Relaxed crystal structures

ZnTa2N4 (Fd-3m), relaxed in HSE06:
{"group": "Fd-3m", "origin": 2, "cell": {"a": 8.73}, "sites": [["Zn", "8a", 0.125, 0.125, 0.125], ["Ta", "16d", 0.5, 0.5, 0.5], ["N", "32e", 0.2615, 0.2615, 0.2615]]}

MgCd3Te4 (Amm2), relaxed in HSE06:
{"group": "Amm2", "cell": {"a": 4.633, "b": 9.258, "c": 13.085}, "sites": [["Mg", "2a", 0, 0, 0], ["Cd", "2a", 0, 0, 0.4986], ["Cd", "4e", 0.5, 0.2489, 0.2493], ["Te", "2b", 0.5, 0, 0.1214], ["Te", "2b", 0.5, 0, 0.6242], ["Te", "4d", 0, 0.247, 0.8756]]}

Rb3BAs2 (C2/c), relaxed in HSE06:
{"group": "C2/c", "cell": {"a": 9.876, "b": 9.528, "c": 9.627, "beta": 110.65}, "sites": [["Rb", "4e", 0, 0.1491, 0.25], ["Rb", "8f", 0.204, 0.4467, 0.9809], ["B", "4e", 0, 0.7832, 0.25], ["As", "8f", 0.1267, 0.2206, 0.6444]]}

SrZn2N2 (P-3m1), relaxed in HSE06:
{"group": "P-3m1", "cell": {"a": 3.531, "c": 6.225}, "sites": [["Sr", "1a", 0, 0, 0], ["Zn", "2d", "1/3", "2/3", 0.3707], ["N", "2d", "1/3", "2/3", 0.724]]}

SrZn2N2 (P-3m1), relaxed in HSEsol:
{"group": "P-3m1", "cell": {"a": 3.494, "c": 6.166}, "sites": [["Sr", "1a", 0, 0, 0], ["Zn", "2d", "1/3", "2/3", 0.3707], ["N", "2d", "1/3", "2/3", 0.7237]]}

MgZn2Te3 (Cc), relaxed in HSE06:
{"group": "Cc", "cell": {"a": 7.656, "b": 13.28, "c": 7.641, "beta": 109.3}, "sites": [["Mg", "4a", 0, 0.0853, 0], ["Zn", "4a", 0.0003, 0.253, 0.4997], ["Zn", "4a", 0.0012, 0.4169, -0.0001], ["Te", "4a", 0.3689, 0.4104, 0.1154], ["Te", "4a", 0.3707, 0.2432, 0.6285], ["Te", "4a", 0.3863, 0.0822, 0.1294]]}

CsKTe3 (Cmc21), relaxed in HSE06:
{"group": "Cmc2_1", "cell": {"a": 8.481, "b": 12.26, "c": 8.444}, "sites": [["Cs", "4a", 0, 0.0914, 0], ["K", "4a", 0, 0.3977, 0.2174], ["Te", "4a", 0, 0.2169, 0.5582], ["Te", "8b", 0.2429, 0.3405, 0.8714]]}
